Relaxed structures from a DFT study of interstitial Cl in amorphous In-Ga-Zn oxide (In:Ga:Zn = 3:1:1)

They can include metastable forms and reference structures, such as a clean host or a free molecule. Learned potentials proposed many of the starting structures, and made any amorphous part.

A periodic cell (ClGa14In42O98Zn14, charge -1), relaxed in r2SCAN:
169
Lattice="12.9117 0 0 0 12.9117 0 0 0 12.9117" pbc="T T T"
O 7.808 2.866 0.125
O 10.585 3.032 0.141
O 2.424 5.459 0.055
O 0.634 3.489 0.196
O 10.139 7.915 0.212
O 12.379 6.107 0.299
O 2.163 8.253 0.508
Zn 8.793 9.363 0.537
In 12.149 1.796 0.713
O 10.968 12.774 0.728
O 8.972 5.581 0.778
O 8.046 12.486 0.832
O 4.891 8.75 0.894
In 6.098 11.33 0.914
In 3.721 6.859 1.146
O 0.847 0.531 1.258
O 12.099 9.564 1.253
O 3.859 11.467 1.318
Ga 7.136 5.998 1.44
In 12.799 11.584 1.504
In 3.938 0.722 1.56
In 7.044 1.501 1.566
In 0.919 5.22 1.563
In 10.87 6.456 1.619
In 9.28 3.689 1.742
O 5.331 5.612 1.691
O 3.08 2.723 1.802
Zn 0.859 8.589 1.907
O 9.332 10.227 2.226
O 5.791 0.102 2.395
In 9.569 12.435 2.407
O 10.987 4.556 2.508
O 7.249 7.59 2.464
O 9.001 1.689 2.601
O 6.007 2.963 2.694
O 0.264 6.935 2.742
O 1.132 10.412 2.848
In 4.241 4.113 2.92
O 2.886 5.82 2.869
O 6.452 10.53 2.93
O 7.903 4.889 2.961
In 5.537 8.705 2.951
Zn 10.98 9.639 3.003
Zn 2.995 11.081 3.059
O 12.262 1.789 3.192
In 1.568 2.015 3.24
O 11.438 11.72 3.227
O 10.136 7.382 3.306
O 2.899 0.185 3.365
O 0.881 4.085 3.384
O 3.577 9.205 3.368
Zn 8.165 10.095 3.777
In 8.29 6.915 4.134
Zn 6.299 12.227 4.057
In 11.826 3.704 4.165
Ga 6.804 3.909 4.156
O 8.323 12.081 4.281
In 1.406 6.064 4.381
Zn 9.15 1.95 4.523
O 3.268 2.746 4.548
O 11.957 8.869 4.452
In 12.166 0.12 4.662
Ga 11.309 7.22 4.742
O 5.18 4.641 4.797
In 0.704 9.923 4.86
O 7.327 2.354 5.042
O 12.241 5.716 5.081
O 5.533 8.225 5.11
O 1.124 0.943 5.208
O 8.051 8.811 5.198
O 9.979 3.583 5.296
In 3.386 0.732 5.405
In 3.598 8.813 5.422
O 7.495 5.559 5.466
O 1.693 7.904 5.465
O 2.525 10.663 5.548
O 5.119 12.5 5.486
O 10.391 0.79 5.578
Zn 5.688 6.351 5.778
O 10.269 10.243 6.043
O 12.76 11.491 5.999
O 9.985 7.048 6.071
O 12.469 3.089 6.213
In 9.208 12.055 6.212
In 3.571 4.008 6.255
O 1.681 5.07 6.349
Ga 9.387 8.745 6.568
Ga 0.876 1.979 6.718
In 9.055 5.035 6.723
O 3.924 6.22 6.652
Ga 7.094 2.07 6.824
Zn 6.501 9.033 6.806
Zn 10.634 2.492 6.896
O 2.662 2.148 7.111
In 12.624 5.091 7.056
O 7.706 0.312 7.29
O 5.375 1.705 7.372
Ga 2.38 10.734 7.404
In 2.16 7.063 7.488
In 5.487 12.421 7.546
O 8 3.395 7.643
O 3.256 9.071 7.636
In 11.753 10.73 7.639
O 3.238 12.353 7.586
O 6.046 7.237 7.659
O 10.831 4.504 7.821
O 0.123 6.961 7.867
O 8.285 8.977 8.009
O 5.911 10.446 7.991
O 4.568 4.164 8.126
O 9.867 11.647 8.216
O 0.402 1.281 8.373
O 0.872 10.456 8.425
O 10.314 1.617 8.523
Ga 4.808 5.98 8.461
O 8.743 5.785 8.697
O 11.066 9.034 8.697
In 2.349 0.811 8.892
Ga 5.041 2.603 8.988
In 8.783 0.352 9.143
In 7.409 7.376 9.206
O 3.334 6.832 9.29
Zn 7.447 4.229 9.361
Zn 4.102 8.708 9.411
Ga 10.246 4.795 9.557
O 5.655 12.697 9.633
In 12.198 7.535 9.681
In 9.441 9.887 9.725
O 6.137 5.686 9.828
In 11.859 1.588 9.89
O 3.691 1.899 9.997
O 6.572 2.596 10.014
In 6.27 10.782 10.193
O 11.628 3.619 10.261
Cl 11.808 11.879 10.251
O 5.84 8.736 10.35
O 8.241 11.567 10.402
O 0.752 6.154 10.507
In 1.09 10.512 10.543
O 2.226 12.4 10.531
O 10.873 6.194 10.643
O 8.627 8.166 10.657
O 8.921 4.276 10.828
O 2.748 9.236 10.827
O 9.49 1.115 11.049
In 4.37 0.226 11.229
O 12.68 8.92 11.197
In 2.323 7.108 11.387
O 0.012 1.257 11.639
Zn 5.392 5.506 11.616
In 12.521 4.805 11.659
Ga 9.236 2.766 11.827
In 9.068 6.509 11.816
Zn 6.129 2.636 11.897
O 4.918 11.157 11.863
O 4.656 3.832 12.029
O 4.359 7.089 11.956
O 10.059 10.269 11.952
Ga 1.387 0.164 12.227
Ga 5.951 8.294 12.25
In 9.458 12.25 12.189
O 6.945 6.678 12.506
Ga 11.429 9.133 12.509
O 2.934 1.136 12.563
O 1.226 11.207 12.634
In 2.782 3.319 12.683
O 7.097 9.76 12.732
O 5.581 0.995 12.849
In 3.242 10.023 12.845

A periodic cell (ClGa14In42O98Zn14, charge -1), relaxed in HSE06:
169
Lattice="12.9117 0 0 0 12.9117 0 0 0 12.9117" pbc="T T T"
O 7.795 2.864 0.132
O 10.555 2.99 0.15
O 2.411 5.469 0.081
O 0.635 3.495 0.169
O 10.14 7.913 0.213
O 12.338 6.067 0.317
O 2.177 8.262 0.51
Zn 8.8 9.373 0.546
In 12.145 1.79 0.661
O 10.951 12.772 0.715
O 8.958 5.573 0.769
O 8.041 12.481 0.825
O 4.883 8.726 0.912
In 6.097 11.328 0.922
In 3.723 6.847 1.15
O 0.815 0.536 1.233
O 12.1 9.585 1.24
O 3.855 11.468 1.309
Ga 7.115 5.987 1.44
In 12.79 11.597 1.493
In 3.937 0.724 1.551
In 7.034 1.499 1.563
In 0.905 5.227 1.556
O 5.318 5.569 1.643
In 10.828 6.428 1.614
In 9.264 3.676 1.737
O 3.081 2.724 1.805
Zn 0.859 8.602 1.896
O 9.336 10.236 2.239
O 5.788 0.096 2.38
In 9.563 12.44 2.394
O 10.951 4.542 2.522
O 7.198 7.555 2.494
O 8.983 1.682 2.602
O 5.993 2.939 2.711
O 0.299 6.937 2.729
In 4.245 4.115 2.92
O 7.887 4.869 2.949
O 2.922 5.831 2.894
O 1.113 10.429 2.853
O 6.446 10.534 2.936
In 5.528 8.722 2.965
Zn 11 9.672 2.996
Zn 2.977 11.095 3.042
O 12.293 1.798 3.228
In 1.568 2.037 3.243
O 11.437 11.754 3.213
O 2.893 0.213 3.347
O 10.125 7.352 3.301
O 0.875 4.103 3.359
O 3.584 9.238 3.387
Zn 8.16 10.107 3.782
In 8.284 6.903 4.128
Zn 6.298 12.243 4.057
In 11.834 3.711 4.161
Ga 6.799 3.893 4.155
O 8.325 12.083 4.289
In 1.416 6.073 4.366
O 11.962 8.861 4.431
Zn 9.161 1.955 4.525
O 3.254 2.772 4.543
In 12.177 0.128 4.663
Ga 11.301 7.22 4.73
O 5.188 4.638 4.796
In 0.693 9.926 4.857
O 7.345 2.366 5.064
O 12.249 5.727 5.065
O 5.507 8.233 5.124
O 1.136 0.934 5.216
O 8.044 8.793 5.179
O 10.004 3.581 5.305
In 3.395 0.766 5.374
In 3.581 8.825 5.423
O 7.512 5.562 5.467
O 1.7 7.896 5.468
O 5.111 12.54 5.488
O 10.403 0.786 5.576
O 2.495 10.647 5.571
Zn 5.691 6.353 5.779
O 10.254 10.231 6.046
O 12.726 11.475 5.984
O 9.994 7.048 6.067
O 12.499 3.1 6.216
In 9.229 12.056 6.204
In 3.573 4.021 6.252
O 1.684 5.076 6.328
Ga 9.367 8.735 6.547
Ga 0.91 1.991 6.708
In 9.062 5.025 6.725
O 3.93 6.201 6.665
Ga 7.124 2.061 6.844
Zn 6.487 9.023 6.819
Zn 10.663 2.495 6.9
In 12.627 5.107 7.031
O 2.7 2.13 7.084
O 7.747 0.311 7.304
O 5.415 1.696 7.398
Ga 2.376 10.719 7.423
In 2.173 7.054 7.481
In 5.478 12.429 7.548
O 3.251 9.061 7.644
In 11.752 10.713 7.637
O 3.248 12.32 7.612
O 8.033 3.385 7.653
O 6.042 7.231 7.67
O 10.848 4.519 7.821
O 0.154 6.933 7.901
O 8.294 8.952 8.006
O 5.942 10.471 7.977
O 4.565 4.154 8.121
O 9.89 11.632 8.199
O 0.454 1.318 8.375
O 0.862 10.47 8.437
O 10.365 1.602 8.531
Ga 4.806 5.968 8.466
O 8.748 5.775 8.692
O 11.08 9.041 8.719
In 2.375 0.789 8.883
Ga 5.04 2.603 8.993
In 8.845 0.322 9.132
In 7.413 7.357 9.198
O 3.331 6.821 9.289
Zn 7.459 4.223 9.367
Zn 4.09 8.686 9.434
Ga 10.258 4.798 9.556
O 5.621 12.68 9.636
In 12.204 7.538 9.688
In 9.436 9.865 9.716
O 6.139 5.687 9.824
In 11.915 1.614 9.868
O 3.693 1.879 9.987
O 6.55 2.623 10.032
In 6.265 10.789 10.178
O 11.648 3.631 10.265
Cl 11.802 11.896 10.255
O 5.836 8.755 10.363
O 8.245 11.538 10.372
O 0.755 6.189 10.548
O 2.223 12.401 10.533
O 10.873 6.202 10.636
O 8.621 8.148 10.646
In 1.078 10.52 10.552
O 8.94 4.268 10.827
O 2.733 9.245 10.839
O 9.426 1.099 11.047
In 4.366 0.222 11.237
O 12.665 8.933 11.195
In 2.324 7.128 11.411
O 0.019 1.254 11.62
In 12.536 4.821 11.65
Zn 5.378 5.518 11.61
Ga 9.212 2.752 11.824
In 9.069 6.514 11.818
Zn 6.098 2.655 11.909
O 4.932 11.162 11.874
O 4.615 3.845 12.004
O 4.349 7.1 11.959
O 10.047 10.271 11.952
Ga 1.391 0.163 12.219
In 9.445 12.245 12.181
Ga 5.953 8.298 12.261
O 6.944 6.685 12.511
Ga 11.418 9.142 12.507
O 2.929 1.138 12.566
O 1.227 11.213 12.632
In 2.775 3.324 12.702
O 7.088 9.75 12.773
In 3.252 10.023 12.842
O 5.56 1.012 12.855
